Relaxed structures: I4/mmm Ba2SnO4(001) on C2/m Ga2O3(100)

2 cells of Ba2SnO4(001) on 2 of Ga2O3(100), with [110] along [001]; the film is strained by +3.7% and −0.9% in the plane and −0.7% along its normal. The learned potential PET-MAD placed the film on the substrate, for up to three pairs of terminations. DFT then relaxed up to 6 Å on each side of the interface, with the rest of the substrate held and the rest of the film rigid, and the same atoms of each slab alone.

The strained slab of I4/mmm Ba2SnO4(001) alone (12 Ba, 24 O and 6 Sn atoms), relaxed in r2SCAN+rVV10:
42
Lattice="0 5.807 0 -6.0793 0 0 0 0 30.24" pbc="T T F"
O -4.686 1.455 6.507
O -1.39 4.348 6.507
Ba -1.454 1.456 6.634
Ba -4.625 4.354 6.633
Sn -4.557 1.451 8.53
O -3.038 2.902 8.473
Sn -1.522 4.355 8.53
O -3.04 5.806 8.469
O 0 0 8.594
O -6.078 2.904 8.599
Ba -1.543 1.451 10.457
Ba -4.536 4.355 10.457
O -4.483 1.449 10.584
O -1.593 4.357 10.584
O -1.519 1.451 13.059
O -4.558 4.354 13.059
Ba -4.558 1.453 13.193
Ba -1.518 4.356 13.193
O -6.077 0.001 15.117
O -3.038 0.001 15.119
Sn -1.518 1.452 15.118
O -6.078 2.904 15.119
O -3.037 2.904 15.117
Sn -4.558 4.355 15.118
Ba -4.558 1.453 17.043
Ba -1.518 4.356 17.043
O -1.519 1.452 17.178
O -4.559 4.355 17.178
O -4.556 1.454 19.641
O -1.517 4.357 19.641
Ba -1.522 1.453 19.779
Ba -4.562 4.357 19.779
O -6.077 0.001 21.696
O -3.037 0 21.695
Sn -4.557 1.452 21.697
O -6.077 2.904 21.695
O -3.037 2.905 21.696
Sn -1.518 4.356 21.697
Ba -1.513 1.453 23.61
Ba -4.553 4.356 23.61
O -4.558 1.452 23.725
O -1.519 4.355 23.725
